Relaxed structures from a DFT study of randomly placed H atoms on N sites in HfN (Fm-3m); 5.8 per 100 lattice sites, or 12% of the N sites

They can include metastable forms, forms that only their symmetry keeps from distorting, and reference structures, such as a clean host or a free molecule. Many lattices were held, and may come from another functional. Learned potentials proposed many of the starting structures, and made any amorphous part.

A periodic cell (12 H, 104 Hf and 92 N atoms), relaxed in PBEsol with the lattice free:
208
Lattice="6.733 -8.9909 6.7282 -11.2162 -6.7362 0.0038 4.4948 -6.7437 -11.2203" pbc="T T T"
N -4.483 -15.726 -8.976
Hf -4.48 -13.463 -8.972
N -2.262 -13.467 -8.971
Hf 2.249 -11.26 -9.009
N -4.452 -11.238 -8.968
Hf -2.23 -11.246 -8.989
N 0.005 -11.226 -8.968
N -2.259 -9.013 -8.983
Hf 0.015 -9.004 -8.982
N 2.269 -9.007 -8.975
Hf 4.49 -8.982 -8.988
N 4.505 -6.767 -8.981
Hf 2.294 -6.721 -8.99
Hf 0.003 -13.494 -8.943
Hf 2.246 -13.502 -6.755
H -6.73 -11.223 -6.754
Hf -2.23 -17.975 -6.725
N 0.035 -17.959 -6.741
H -2.241 -15.756 -6.73
Hf -4.487 -15.719 -6.728
Hf 0.027 -15.729 -6.74
N 2.234 -15.74 -6.729
N -4.483 -13.476 -6.734
Hf -2.233 -13.46 -6.746
N 0.028 -13.466 -6.722
N 4.494 -13.464 -6.725
Hf 6.711 -13.491 -6.736
Hf -4.472 -11.237 -6.732
N -2.242 -11.233 -6.732
Hf 0.015 -11.24 -6.749
N 2.253 -11.232 -6.74
Hf 4.508 -11.246 -6.734
N 6.724 -11.233 -6.745
N -4.465 -8.974 -6.724
Hf -2.234 -8.971 -6.746
N 0.005 -9.011 -6.704
Hf 2.23 -8.963 -6.736
N 4.498 -8.99 -6.727
N 2.253 -6.752 -6.723
Hf 4.487 -6.771 -6.718
Hf 0.014 -6.736 -6.719
Hf 2.225 -4.508 -6.725
Hf 2.255 -20.222 -4.484
N -2.25 -17.966 -4.463
Hf -0.017 -17.964 -4.506
N 2.269 -17.963 -4.493
Hf 4.514 -17.97 -4.478
N 6.732 -17.994 -4.499
N -4.499 -15.735 -4.481
Hf -2.231 -15.727 -4.466
N 0.024 -15.745 -4.483
Hf 2.244 -15.737 -4.481
N 4.487 -15.74 -4.502
Hf 6.763 -15.724 -4.536
N 8.98 -15.746 -4.473
Hf -4.486 -13.486 -4.494
N -2.249 -13.462 -4.476
Hf -0.003 -13.493 -4.477
N 2.263 -13.484 -4.503
Hf 4.511 -13.502 -4.479
N 6.732 -13.475 -4.498
Hf 8.943 -13.49 -4.474
Hf -6.733 -11.235 -4.451
N -4.47 -11.24 -4.484
Hf -2.242 -11.235 -4.479
N -0.001 -11.238 -4.49
Hf 2.244 -11.232 -4.474
N 4.5 -11.233 -4.482
Hf 6.763 -11.247 -4.507
N -6.724 -8.969 -4.462
Hf -4.477 -8.987 -4.479
N -2.239 -9.012 -4.498
Hf 0.004 -8.967 -4.463
N 2.25 -9.004 -4.505
Hf 4.485 -8.963 -4.479
Hf -2.251 -6.752 -4.5
N -4.502 -6.733 -4.497
N 0.005 -6.739 -4.503
Hf 2.261 -6.739 -4.513
N 4.513 -6.748 -4.488
Hf 0.005 -4.514 -4.45
N 2.229 -4.488 -4.49
H 0.02 -20.219 -4.446
Hf -2.208 -18.007 -2.256
N 0.014 -17.951 -2.252
Hf -4.479 -15.716 -2.257
H 6.742 -15.713 -2.252
N 0.009 -13.505 -2.269
N 4.474 -13.465 -2.252
Hf 6.741 -13.467 -2.256
N 8.965 -13.478 -2.251
Hf -4.484 -11.227 -2.258
N -2.253 -11.225 -2.252
Hf 0.01 -11.246 -2.251
Hf 4.481 -11.239 -2.253
N -4.491 -9.019 -2.255
N -0.001 -9.014 -2.27
N -6.746 -6.736 -2.251
Hf -4.501 -6.746 -2.26
H -2.222 -6.706 -2.281
Hf -0.004 -6.742 -2.26
H 2.24 -6.724 -2.256
Hf 4.507 -6.748 -2.263
N 0.004 -4.472 -2.258
Hf -0.001 -20.229 -2.248
Hf 2.239 -17.995 -2.246
N -2.241 -15.738 -2.245
Hf -0.009 -15.731 -2.246
N 2.25 -15.732 -2.237
Hf 4.497 -15.727 -2.249
N -4.476 -13.476 -2.24
Hf -2.212 -13.477 -2.235
Hf 2.236 -13.482 -2.235
N -6.713 -11.212 -2.23
N 2.259 -11.226 -2.246
N 6.74 -11.239 -2.243
N -8.976 -8.988 -2.24
Hf -6.705 -8.979 -2.246
Hf -2.232 -9.005 -2.212
Hf 2.232 -9.01 -2.229
N 4.502 -9.014 -2.245
Hf -2.249 -4.523 -2.22
Hf 2.24 -4.497 -2.243
Hf 0.001 -2.246 -2.242
Hf 0.011 -8.967 -0.054
N -2.249 -17.963 -0.012
Hf 0.007 -17.99 0.007
N -4.494 -15.735 0.007
Hf -2.235 -15.726 0.006
N 0.013 -15.734 0
Hf 2.253 -15.734 -0.002
N 4.485 -15.735 0.016
Hf -4.472 -13.492 0.004
N -2.26 -13.492 0.001
Hf 0.006 -13.484 -0.014
N 2.271 -13.5 0.015
Hf 4.489 -13.5 -0.007
N 6.737 -13.465 0.022
Hf -6.752 -11.237 0.007
N -4.477 -11.228 0.006
Hf -2.228 -11.227 0.009
H 0.002 -11.207 -0.023
Hf 2.26 -11.228 0.005
N 4.491 -11.237 0.004
Hf 6.753 -11.247 0.008
Hf -8.969 -8.993 0.016
N -6.738 -9.005 -0.005
Hf -4.468 -8.989 -0.003
N -2.253 -9.015 0.001
N 2.27 -9.005 0.011
Hf 4.462 -8.978 0
N -8.966 -6.757 0.004
Hf -6.747 -6.741 0.021
H -4.47 -6.744 0.02
Hf -2.216 -6.748 0.038
H -0.018 -6.735 0.018
Hf 2.273 -6.745 0.025
N 4.507 -6.742 0.02
N -6.742 -4.472 -0.002
Hf -4.457 -4.469 -0.012
N -2.235 -4.47 0.018
Hf -0.004 -4.485 -0.027
N 2.251 -4.466 0.016
Hf -2.256 -2.241 0.026
N 0.007 -2.24 0.003
Hf -2.234 -17.995 2.239
N -2.243 -15.734 2.242
Hf 0.014 -15.736 2.244
N -4.468 -13.476 2.232
Hf -2.233 -13.469 2.235
N 4.499 -13.488 2.225
N -6.724 -11.223 2.223
N 2.26 -11.243 2.244
Hf 4.482 -11.236 2.228
N 6.743 -11.24 2.232
Hf -6.722 -8.977 2.208
N -4.47 -9.003 2.243
Hf -2.27 -8.977 2.207
Hf 2.28 -8.984 2.236
N 4.489 -8.99 2.22
N 2.261 -6.734 2.246
Hf 4.48 -6.742 2.231
Hf 2.253 -4.516 2.244
Hf -4.491 -15.72 2.273
N 0.011 -13.501 2.263
Hf 2.259 -13.473 2.26
Hf 0.012 -11.261 2.257
Hf -4.49 -11.226 2.272
N -2.267 -11.238 2.261
H 0.012 -8.976 2.278
N -2.253 -6.73 2.257
Hf 0.012 -6.719 2.251
N 0.007 -4.482 2.253
N -4.459 -15.742 4.477
Hf -2.26 -15.702 4.491
Hf -4.474 -13.479 4.465
N -2.217 -13.473 4.462
Hf 0.029 -13.489 4.493
N 2.229 -13.469 4.471
N 0.004 -11.252 4.495
Hf -2.256 -11.244 4.487
Hf 2.225 -11.232 4.483
H 4.489 -11.231 4.494
Hf 0.013 -8.98 4.505
N 2.243 -8.993 4.483
Hf 4.499 -8.974 4.501
H 4.474 -6.74 4.475
Hf 6.705 -8.996 6.705

A periodic cell (12 H, 104 Hf and 92 N atoms), relaxed in PBEsol with the lattice free:
208
Lattice="-11.2115 -0.0027 -6.7212 -4.4975 8.9773 8.9868 4.5012 8.978 -8.9857" pbc="T T T"
N -6.714 8.973 -13.469
Hf -4.451 8.971 -13.453
H -8.917 4.506 -11.199
N -6.704 6.73 -11.206
Hf -4.464 6.716 -11.23
Hf -8.938 6.763 -11.206
N -8.948 8.986 -11.224
Hf -6.719 8.984 -11.213
N -4.475 8.962 -11.208
Hf -2.226 8.975 -11.229
N 0.018 8.983 -11.204
N -6.73 11.224 -11.225
Hf -4.469 11.221 -11.219
Hf -8.927 4.479 -8.959
Hf -6.753 6.715 -8.983
N -4.484 6.732 -8.977
Hf -2.213 6.719 -8.961
N -2.226 8.945 -8.999
Hf -8.968 8.958 -8.983
N -6.721 8.965 -8.968
Hf -4.44 9.005 -8.964
Hf -0.008 8.987 -8.972
N 2.247 8.98 -8.98
N -8.946 11.231 -8.969
Hf -6.711 11.216 -8.975
N -4.501 11.22 -8.98
Hf -2.246 11.215 -8.995
Hf -8.981 13.463 -8.979
N -6.73 13.475 -8.969
N -6.726 4.514 -8.935
N -8.936 6.734 -8.947
Hf -8.993 6.733 -6.754
N 2.274 6.753 -6.764
N -4.496 13.463 -6.754
Hf -8.983 2.247 -6.741
N -6.737 2.242 -6.715
Hf -11.207 4.474 -6.704
N -8.948 4.489 -6.725
Hf -6.73 4.483 -6.736
N -4.49 4.496 -6.713
Hf -2.27 4.471 -6.741
N -11.215 6.729 -6.705
N -6.717 6.729 -6.728
Hf -4.452 6.729 -6.729
N -2.244 6.738 -6.74
Hf 0.016 6.733 -6.733
Hf -2.235 8.948 -6.734
Hf 2.234 8.949 -6.714
N -8.949 8.973 -6.704
Hf -6.723 8.98 -6.729
N -4.497 8.962 -6.729
N 0.019 8.968 -6.737
N -11.204 11.24 -6.675
Hf -9.001 11.205 -6.746
N -6.713 11.228 -6.728
Hf -4.463 11.23 -6.716
H -2.23 11.212 -6.715
Hf 0.009 11.236 -6.736
N 2.252 11.207 -6.739
N -8.951 13.455 -6.72
Hf -6.69 13.47 -6.716
Hf -2.241 13.497 -6.747
N -11.204 15.709 -6.722
Hf -8.951 15.708 -6.716
N -6.725 15.705 -6.744
N -8.975 2.233 -4.489
Hf -6.747 2.232 -4.487
N -4.489 2.239 -4.49
Hf -11.205 2.25 -4.48
N -11.237 4.49 -4.476
Hf -8.974 4.485 -4.472
N -6.71 4.481 -4.486
Hf -4.46 4.495 -4.488
N -2.28 4.493 -4.489
Hf -0.059 4.48 -4.484
Hf -11.196 6.732 -4.48
N -8.962 6.741 -4.5
Hf -6.749 6.733 -4.469
N -4.491 6.733 -4.483
Hf -2.259 6.736 -4.476
H -0.012 6.743 -4.517
N -11.224 8.959 -4.507
Hf -8.993 8.987 -4.462
N -6.717 8.975 -4.48
Hf -4.438 8.994 -4.488
N -2.241 8.959 -4.497
Hf -0.009 9.025 -4.514
Hf -11.223 11.231 -4.472
N -8.942 11.218 -4.503
Hf -6.707 11.216 -4.481
N -4.506 11.21 -4.477
Hf -2.226 11.167 -4.469
N 0.026 11.226 -4.507
Hf 2.222 11.212 -4.477
N -6.735 13.448 -4.478
Hf -4.484 13.422 -4.49
Hf 0.009 13.444 -4.486
N -11.197 13.481 -4.508
Hf -8.982 13.452 -4.45
H -2.218 13.499 -4.494
N -8.976 15.705 -4.481
Hf -6.732 15.714 -4.489
H -4.496 15.717 -4.483
Hf -11.244 15.687 -4.442
N -8.945 8.958 -2.251
Hf -4.468 11.239 -2.251
H -2.251 11.226 -2.277
Hf 0.026 11.259 -2.256
Hf -0.015 15.702 -2.277
N -6.713 2.243 -2.242
Hf -4.47 2.242 -2.221
N -2.266 2.216 -2.236
Hf 0.002 2.236 -2.235
Hf -11.188 4.471 -2.234
N -8.976 4.503 -2.223
Hf -6.76 4.484 -2.237
N -4.496 4.487 -2.241
Hf -2.255 4.481 -2.236
H -0.018 4.502 -2.209
Hf -13.462 6.737 -2.217
N -11.23 6.731 -2.23
Hf -8.982 6.748 -2.247
N -6.718 6.73 -2.223
Hf -4.466 6.732 -2.24
N -2.262 6.732 -2.24
Hf 0.016 6.707 -2.234
Hf -2.257 8.945 -2.242
Hf -11.192 8.969 -2.212
Hf -6.743 8.988 -2.233
N -4.495 8.961 -2.239
H 0.014 8.965 -2.242
H -11.239 11.205 -2.224
Hf -8.958 11.218 -2.248
N -6.7 11.219 -2.249
Hf -11.179 13.461 -2.215
N -8.938 13.484 -2.241
Hf -6.711 13.461 -2.231
N -4.504 13.466 -2.215
Hf -2.241 13.514 -2.234
N 0.022 13.487 -2.223
N -6.736 15.709 -2.215
Hf -4.466 15.693 -2.243
N -2.224 15.739 -2.199
Hf 0.001 0.008 -0.005
N -4.47 2.237 -0.009
N -0.001 2.223 0.005
Hf -2.232 2.26 -0.015
Hf -8.962 4.457 0.028
N -6.727 4.511 -0.002
Hf -4.496 4.471 0.014
N -2.268 4.501 0.018
N -13.469 6.739 0.031
N -8.973 6.736 0.027
Hf -6.742 6.741 0.016
N -4.48 6.732 0.011
Hf -2.214 6.736 -0.034
Hf -11.21 6.75 0.018
Hf -13.455 9.005 -0.012
N -11.236 8.959 0.039
Hf -8.984 8.966 0.001
N -6.715 8.966 0.017
Hf -4.476 9.001 0
N -2.261 8.958 0.039
Hf 0 8.997 -0.018
Hf -11.252 11.223 0.035
H -8.961 11.232 0.013
Hf -6.688 11.233 0.018
N -4.489 11.211 0.019
Hf -2.227 11.22 0.034
Hf -8.981 13.466 -0.002
N -6.735 13.484 -0.006
Hf -4.487 13.451 -0.027
N -2.234 13.474 0.008
Hf -0.005 13.453 -0.007
N -4.481 15.726 -0.016
Hf -2.25 15.695 0.022
N -13.449 11.2 0.053
N -4.479 4.501 2.243
Hf -2.267 4.488 2.236
N -2.241 6.745 2.24
N -6.724 6.759 2.225
N -8.974 8.97 2.25
N -4.486 8.969 2.234
Hf -4.488 11.224 2.239
N -2.236 11.204 2.213
H -4.515 13.458 2.238
Hf -2.204 13.465 2.244
Hf -8.969 6.718 2.254
Hf -4.508 6.715 2.267
N -13.458 8.976 2.256
Hf -11.209 8.97 2.259
Hf -6.746 8.993 2.263
Hf -2.236 9.013 2.26
Hf -8.96 11.219 2.276
N -6.735 11.196 2.253
N -2.248 4.488 4.481
Hf -6.698 6.753 4.493
N -4.478 6.751 4.487
N -11.233 8.989 4.501
Hf -8.983 8.991 4.5
N -6.735 8.986 4.489
Hf -4.492 8.964 4.506
N -2.241 8.97 4.476
Hf -6.766 11.23 4.497
H -4.488 11.198 4.508
Hf -2.253 11.218 4.503
Hf -6.74 8.978 6.719
N -4.493 8.965 6.762

A periodic cell (12 H, 104 Hf and 92 N atoms), relaxed in PBEsol with the lattice free:
208
Lattice="0.0024 -8.9781 8.9691 -4.4862 8.9924 8.9821 -13.4619 -2.2468 -2.2484" pbc="T T T"
Hf -13.456 -4.477 -0.001
N -13.468 -2.258 0.004
Hf -11.229 -2.235 -0.008
N -9.003 -2.238 0.002
Hf -13.455 0.005 0.037
N -11.223 -0.028 -0.019
Hf -9.013 -0.003 0.004
H -6.73 -0.041 0
Hf -4.462 0.003 0.022
N -2.247 -0.013 0.018
Hf -13.46 -6.737 2.247
Hf -11.206 -4.533 2.193
Hf -13.459 -2.245 2.221
N -11.21 -2.245 2.245
Hf -8.95 -2.238 2.219
Hf -4.507 -2.237 2.231
N -2.262 -2.237 2.229
Hf -11.203 0.012 2.215
Hf -2.236 -0.008 2.243
N -15.701 2.247 2.243
Hf -4.501 2.236 2.235
N -2.261 2.244 2.245
N -13.461 -4.474 2.257
N -8.987 -4.46 2.276
N -6.727 -2.244 2.257
N -13.469 -0.015 2.256
N -8.982 -0.03 2.282
Hf -6.76 0.027 2.258
N -4.478 0.003 2.262
H -11.234 2.236 2.25
N -6.729 2.263 2.278
N -13.464 -6.726 4.463
Hf -11.222 -6.743 4.485
N -8.973 -6.736 4.471
Hf -6.721 -6.743 4.493
Hf -13.454 -4.498 4.487
N -11.218 -4.488 4.484
Hf -8.967 -4.486 4.493
N -6.732 -4.504 4.46
Hf -4.491 -4.486 4.492
N -2.259 -4.495 4.492
N -13.46 -2.239 4.485
Hf -11.211 -2.236 4.496
N -8.988 -2.236 4.473
Hf -6.733 -2.245 4.466
N -4.477 -2.247 4.472
Hf -2.25 -2.247 4.486
Hf -13.449 0.016 4.492
N -11.212 -0.018 4.502
Hf -8.965 0.018 4.486
N -6.74 0.006 4.461
Hf -4.513 0.001 4.501
N -2.252 0.003 4.49
N -13.477 2.247 4.514
Hf -11.222 2.243 4.508
N -4.472 2.247 4.48
Hf -2.247 2.25 4.481
Hf -15.702 2.25 4.494
N -8.97 2.251 4.486
Hf -6.722 2.264 4.476
Hf -13.451 4.489 4.483
Hf -8.973 4.489 4.496
Hf -4.512 4.485 4.505
H -13.457 -8.97 6.73
Hf -11.171 -8.965 6.736
N -8.979 -8.994 6.694
Hf -6.759 -8.971 6.724
Hf -13.452 -6.691 6.732
N -11.216 -6.741 6.69
Hf -8.97 -6.725 6.743
N -6.728 -6.71 6.692
Hf -4.494 -6.728 6.744
N -2.241 -6.718 6.717
N -13.474 -4.499 6.697
Hf -11.212 -4.503 6.74
N -8.975 -4.487 6.691
Hf -6.748 -4.533 6.744
N -4.477 -4.512 6.728
Hf -2.237 -4.496 6.72
Hf -13.448 -2.256 6.726
Hf -9.01 -2.259 6.749
N -11.198 -2.228 6.702
H -6.721 -2.2 6.739
Hf -4.487 -2.234 6.734
N -2.252 -2.249 6.735
N -13.463 -0.003 6.697
Hf -11.223 0.008 6.75
N -8.993 0.003 6.711
Hf -6.727 0.006 6.742
N -4.466 0.008 6.72
Hf -2.25 0 6.736
N -15.701 2.246 6.714
N -11.197 2.239 6.705
N -2.245 2.249 6.741
Hf -13.451 2.263 6.737
Hf -9.016 2.264 6.749
Hf -4.48 2.257 6.749
N -13.472 4.519 6.695
Hf -11.225 4.491 6.732
N -8.976 4.526 6.712
Hf -6.728 4.529 6.749
N -4.467 4.517 6.738
N -6.727 6.739 6.736
Hf -4.494 6.742 6.744
Hf -15.698 0.017 6.753
H -6.715 2.226 6.753
Hf -15.695 4.479 6.761
Hf -13.441 6.743 6.767
Hf -8.994 6.734 6.758
Hf -11.252 -6.77 8.924
Hf -8.951 0.011 8.946
Hf -4.495 4.49 8.947
N -13.483 -6.739 8.952
H -8.96 -6.718 8.951
Hf -6.699 -6.709 8.954
N -4.472 -6.701 8.99
Hf -2.276 -6.741 8.962
Hf -13.477 -4.53 8.974
H -11.206 -4.471 8.957
Hf -8.944 -4.461 8.961
N -6.72 -4.492 8.983
Hf -4.495 -4.483 8.96
N -2.261 -4.482 8.968
Hf -15.705 -2.249 8.973
H -13.471 -2.169 8.973
Hf -11.185 -2.227 8.964
N -8.971 -2.217 8.983
Hf -6.729 -2.24 8.98
N -4.474 -2.238 8.986
Hf -2.235 -2.236 8.985
N -15.711 0 8.968
Hf -13.457 -0.003 8.971
N -11.179 0.003 8.983
N -6.727 0.006 9.001
Hf -4.494 0.017 8.952
N -2.252 0.016 8.968
H -13.519 2.217 8.984
Hf -11.179 2.22 8.977
N -8.969 2.23 8.982
N -4.472 2.243 8.989
Hf -15.698 2.264 8.974
Hf -6.725 2.264 8.999
N -15.698 4.543 8.97
Hf -13.488 4.526 8.977
Hf -8.945 4.499 8.963
N -6.745 4.522 8.992
H -11.206 4.567 8.972
N -8.953 6.733 9.01
Hf -11.205 6.765 8.962
Hf -6.745 6.75 8.965
N -4.489 6.753 8.977
Hf -4.495 8.965 8.985
Hf -13.452 -6.723 11.192
Hf -8.946 -6.721 11.211
Hf -15.676 -4.486 11.192
Hf -11.216 -4.455 11.198
Hf -6.757 -4.499 11.203
N -4.484 -4.48 11.224
Hf -2.226 -4.49 11.218
Hf -13.437 -2.266 11.196
Hf -8.989 -2.268 11.196
N -2.252 -2.266 11.212
N -15.712 -2.229 11.234
N -6.727 -2.226 11.218
Hf -4.48 -2.237 11.21
Hf -15.682 0.027 11.186
N -13.457 0.004 11.241
Hf -11.234 0.011 11.195
N -8.973 -0.002 11.221
Hf -6.735 0.028 11.221
N -4.475 0.013 11.216
N -6.744 2.247 11.228
Hf -4.481 2.228 11.212
Hf -13.445 2.273 11.187
Hf -8.984 2.264 11.204
Hf -11.231 4.478 11.22
N -8.973 4.517 11.237
Hf -6.769 4.495 11.224
H -4.436 4.507 11.214
N -13.476 -4.495 11.251
N -8.962 -4.469 11.252
N -11.196 -2.217 11.253
N -15.695 2.241 11.254
N -11.197 2.226 11.252
N -6.736 -4.458 13.438
N -8.972 -2.252 13.438
N -13.461 -2.236 13.444
N -15.688 0.007 13.447
N -6.713 0.01 13.449
N -8.971 2.275 13.442
N -15.704 -4.473 13.46
N -11.209 -4.462 13.471
Hf -15.699 -2.227 13.45
Hf -11.204 -2.227 13.474
Hf -6.736 -2.232 13.49
N -4.47 -2.231 13.463
Hf -13.462 0.009 13.457
N -11.229 0.011 13.457
Hf -8.961 0.015 13.478
Hf -4.488 0.021 13.477
N -4.482 2.244 13.473
Hf -6.733 2.254 13.486
N -15.686 -2.244 15.69
N -11.231 -2.244 15.679
H -8.969 0.014 15.689
Hf -6.704 0.028 15.713
N -4.481 -0.004 15.7
Hf -4.478 2.26 15.685
